Relaxed structures: Li(110) on NbC(110) (rock salt structure)

The metal film is strained to fit the substrate, and the learned potential PET-MAD placed it. DFT then relaxed the substrate's upper half and the film's two nearest planes, with the rest of the film rigid.

The interface (42 C, 48 Li and 42 Nb atoms), relaxed in r2SCAN+rVV10:
132
Lattice="3.1645 4.4753 0 -15.8226 8.9506 0 0 0 28.3306" pbc="T T F"
C -7.911 4.476 5.5
C -4.747 4.476 5.5
C -1.582 4.476 5.5
C 1.582 4.476 5.5
C -14.24 8.951 5.5
C -11.076 8.951 5.5
C -7.911 8.951 5.5
Nb -1.582 2.238 5.678
Nb 1.582 2.238 5.678
Nb -11.076 6.713 5.678
Nb -7.911 6.713 5.678
Nb -4.747 6.713 5.678
Nb -1.582 6.713 5.678
Nb -11.076 11.188 5.678
Nb 0 0 6.98
C -3.164 2.238 7.043
C 0 2.238 7.043
Nb -6.329 4.476 6.98
Nb -3.165 4.476 6.98
Nb 0 4.476 6.98
C -9.493 6.713 7.043
C -6.329 6.713 7.043
C -3.164 6.713 7.043
Nb -12.658 8.951 6.98
Nb -9.494 8.951 6.98
Nb -6.329 8.951 6.98
C -12.658 11.188 7.043
C -9.493 11.188 7.043
Nb -1.582 2.238 8.652
Nb 1.582 2.238 8.652
C -7.911 4.475 8.652
C -4.747 4.475 8.652
C -1.582 4.475 8.652
C 1.582 4.475 8.652
Nb -11.076 6.713 8.652
Nb -7.911 6.713 8.652
Nb -4.747 6.713 8.652
Nb -1.582 6.713 8.652
C -14.24 8.951 8.652
C -11.076 8.951 8.652
C -7.911 8.951 8.652
Nb -11.076 11.188 8.652
C -3.164 2.229 10.226
C 0 2.231 10.227
C -9.493 6.717 10.226
C -6.328 6.717 10.225
C -3.164 6.71 10.212
C -12.664 11.188 10.224
C -9.487 11.187 10.224
Nb 0 0.002 10.267
Nb -6.331 4.478 10.264
Nb -3.167 4.466 10.263
Nb -0.003 4.461 10.258
Nb -9.493 8.946 10.266
Nb -12.661 8.95 10.257
Nb -6.327 8.96 10.259
C -7.9 4.484 11.833
C -4.747 4.476 11.834
C -1.593 4.468 11.832
C 1.581 4.471 11.837
C -14.23 8.95 11.838
C -11.088 8.95 11.836
C -7.909 8.955 11.835
Nb -1.589 2.237 11.868
Nb -11.076 6.72 11.87
Nb -7.903 6.713 11.866
Nb -4.738 6.729 11.86
Nb -1.589 6.7 11.86
Nb -14.24 11.184 11.871
Nb -11.075 11.187 11.864
Nb -0.001 0 13.234
Nb -6.315 4.483 13.244
Nb -3.177 4.471 13.243
Nb -0.004 4.461 13.225
Nb -12.66 8.95 13.242
Nb -9.489 8.951 13.229
Nb -6.325 8.969 13.224
C -3.204 2.226 13.386
C -6.288 6.726 13.386
C -3.164 6.713 13.441
C -12.643 11.18 13.403
C -9.51 11.192 13.408
C -0.016 2.245 13.558
C -9.476 6.704 13.558
Li -1.816 2.207 14.791
Li -1.591 6.481 14.814
Li -7.672 6.783 14.789
Li -11.234 6.896 14.811
Li -4.739 6.947 14.81
Li -14.08 11.033 14.81
Li -11.083 11.176 14.812
Li 0.035 3.56 15.846
Li -9.496 5.457 15.819
Li -4.736 4.476 15.865
Li -0.396 0.355 15.968
Li -9.075 8.69 15.981
Li -13.854 8.524 17.307
Li -11.3 9.476 17.538
Li -2.276 4.052 17.587
Li -7.11 4.989 17.589
Li 0.495 5.289 17.928
Li -6.685 8.223 17.91
Li -13.278 11.754 17.948
Li -8.701 10.731 17.97
Li -4.433 6.271 18.061
Li -1.739 7.24 18.096
Li -0.052 1.868 18.216
Li -9.266 7.146 18.216
Li -2.428 2.272 20.386
Li 0.209 3.391 20.386
Li -4.538 4.51 20.386
Li 2.846 4.51 20.386
Li -9.285 5.629 20.386
Li -1.901 5.629 20.386
Li -6.648 6.748 20.386
Li -11.395 7.867 20.386
Li -4.011 7.867 20.386
Li -8.758 8.985 20.386
Li -13.504 10.104 20.386
Li -10.867 11.223 20.386
Li -0.055 1.713 22.843
Li -4.802 2.832 22.843
Li -2.165 3.951 22.843
Li -6.912 5.07 22.843
Li 0.472 5.07 22.843
Li -4.274 6.188 22.843
Li -9.021 7.307 22.843
Li -13.768 8.426 22.843
Li -6.384 8.426 22.843
Li -11.131 9.545 22.843
Li -8.494 10.664 22.843
Li -13.241 11.783 22.843

The strained film alone (48 Li atoms), relaxed in r2SCAN+rVV10:
48
Lattice="3.1645 4.4753 0 -15.8226 8.9506 0 0 0 28.3306" pbc="T T F"
Li 0.064 3.367 15.411
Li -9.517 5.724 15.387
Li -4.763 4.532 15.531
Li -2.055 5.687 15.52
Li -4.221 7.876 15.507
Li -11.05 11.246 15.467
Li -2.581 2.3 15.632
Li 2.697 4.533 15.618
Li -6.851 6.715 15.622
Li -11.613 7.901 15.59
Li -8.951 8.997 15.614
Li -13.654 10.128 15.592
Li -0.182 1.773 17.919
Li -4.882 2.827 17.916
Li -2.282 4.01 17.932
Li 0.374 5.021 17.89
Li -4.392 6.216 17.91
Li -9.112 7.271 17.919
Li -13.901 8.429 17.925
Li -6.494 8.513 17.877
Li -11.219 9.563 17.911
Li -8.604 10.698 17.944
Li -13.347 11.769 17.944
Li -6.995 5.031 17.956
Li -2.428 2.272 20.386
Li 0.209 3.391 20.386
Li -4.538 4.51 20.386
Li 2.846 4.51 20.386
Li -9.285 5.629 20.386
Li -1.901 5.629 20.386
Li -6.648 6.748 20.386
Li -11.395 7.867 20.386
Li -4.011 7.867 20.386
Li -8.758 8.985 20.386
Li -13.504 10.104 20.386
Li -10.867 11.223 20.386
Li -0.055 1.713 22.843
Li -4.802 2.832 22.843
Li -2.165 3.951 22.843
Li -6.912 5.07 22.843
Li 0.472 5.07 22.843
Li -4.274 6.188 22.843
Li -9.021 7.307 22.843
Li -13.768 8.426 22.843
Li -6.384 8.426 22.843
Li -11.131 9.545 22.843
Li -8.494 10.664 22.843
Li -13.241 11.783 22.843

The substrate's slab alone (42 C and 42 Nb atoms), relaxed in r2SCAN+rVV10:
84
Lattice="3.1645 4.4753 0 -15.8226 8.9506 0 0 0 28.3306" pbc="T T F"
C -7.911 4.476 5.5
C -4.747 4.476 5.5
C -1.582 4.476 5.5
C 1.582 4.476 5.5
C -14.24 8.951 5.5
C -11.076 8.951 5.5
C -7.911 8.951 5.5
Nb -1.582 2.238 5.678
Nb 1.582 2.238 5.678
Nb -11.076 6.713 5.678
Nb -7.911 6.713 5.678
Nb -4.747 6.713 5.678
Nb -1.582 6.713 5.678
Nb -11.076 11.188 5.678
Nb 0 0 6.979
C -3.164 2.238 7.043
C 0 2.238 7.043
Nb -6.329 4.476 6.979
Nb -3.165 4.476 6.979
Nb 0 4.476 6.979
C -9.493 6.713 7.043
C -6.329 6.713 7.043
C -3.164 6.713 7.043
Nb -12.658 8.951 6.979
Nb -9.494 8.951 6.979
Nb -6.329 8.951 6.979
C -12.658 11.188 7.043
C -9.493 11.188 7.043
Nb -1.582 2.238 8.652
Nb 1.582 2.238 8.652
C -7.911 4.475 8.652
C -4.747 4.475 8.652
C -1.582 4.475 8.652
C 1.582 4.475 8.652
Nb -11.076 6.713 8.652
Nb -7.911 6.713 8.652
Nb -4.747 6.713 8.652
Nb -1.582 6.713 8.652
C -14.24 8.951 8.652
C -11.076 8.951 8.652
C -7.911 8.951 8.652
Nb -11.076 11.188 8.652
C -3.164 2.238 10.226
C 0 2.238 10.226
C -9.494 6.713 10.226
C -6.329 6.713 10.226
C -3.165 6.713 10.226
C -12.658 11.189 10.226
C -9.494 11.189 10.226
Nb 0 0 10.259
Nb -6.329 4.476 10.259
Nb -3.165 4.476 10.259
Nb 0 4.476 10.259
Nb -12.658 8.951 10.259
Nb -9.494 8.951 10.259
Nb -6.329 8.951 10.259
Nb -1.583 2.238 11.912
Nb 1.582 2.238 11.912
C -7.912 4.475 11.854
C -4.747 4.475 11.854
C -1.582 4.475 11.854
C 1.582 4.475 11.854
Nb -11.076 6.713 11.912
Nb -7.912 6.713 11.912
Nb -4.747 6.713 11.912
Nb -1.583 6.713 11.912
C -14.241 8.95 11.854
C -11.076 8.95 11.854
C -7.912 8.951 11.854
Nb -11.076 11.188 11.912
Nb 0 0 13.219
Nb -6.329 4.475 13.219
Nb -3.165 4.475 13.219
Nb 0 4.475 13.219
Nb -12.658 8.95 13.219
Nb -9.494 8.95 13.219
Nb -6.329 8.95 13.219
C -3.165 2.238 13.391
C 0 2.238 13.391
C -9.494 6.713 13.391
C -6.329 6.713 13.391
C -3.165 6.713 13.391
C -12.658 11.188 13.391
C -9.494 11.188 13.391

The strained film alone (48 Li atoms), relaxed in r2SCAN+rVV10:
48
Lattice="3.1645 4.4753 0 -15.8226 8.9506 0 0 0 28.3306" pbc="T T F"
Li -2.284 2.28 15.736
Li 0.353 3.399 15.736
Li -4.394 4.518 15.736
Li 2.99 4.518 15.736
Li -9.141 5.637 15.736
Li -1.757 5.637 15.736
Li -6.504 6.755 15.736
Li -11.251 7.874 15.736
Li -3.867 7.874 15.736
Li -8.614 8.993 15.736
Li -13.36 10.112 15.736
Li -10.723 11.231 15.736
Li 0.097 1.715 18.137
Li -4.65 2.834 18.137
Li -2.013 3.953 18.137
Li -6.76 5.072 18.137
Li 0.624 5.072 18.137
Li -4.123 6.191 18.137
Li -8.87 7.31 18.137
Li -13.616 8.428 18.137
Li -6.233 8.428 18.137
Li -10.979 9.547 18.137
Li -8.342 10.666 18.137
Li -13.089 11.785 18.137
Li -2.277 2.272 20.594
Li 0.36 3.391 20.594
Li -4.387 4.51 20.594
Li 2.997 4.51 20.594
Li -9.134 5.629 20.594
Li -1.75 5.629 20.594
Li -6.497 6.748 20.594
Li -11.244 7.866 20.594
Li -3.86 7.866 20.594
Li -8.607 8.985 20.594
Li -13.353 10.104 20.594
Li -10.716 11.223 20.594
Li 0.096 1.713 23.05
Li -4.651 2.832 23.05
Li -2.014 3.951 23.05
Li -6.761 5.069 23.05
Li 0.623 5.069 23.05
Li -4.123 6.188 23.05
Li -8.87 7.307 23.05
Li -13.617 8.426 23.05
Li -6.233 8.426 23.05
Li -10.98 9.545 23.05
Li -8.343 10.664 23.05
Li -13.09 11.782 23.05
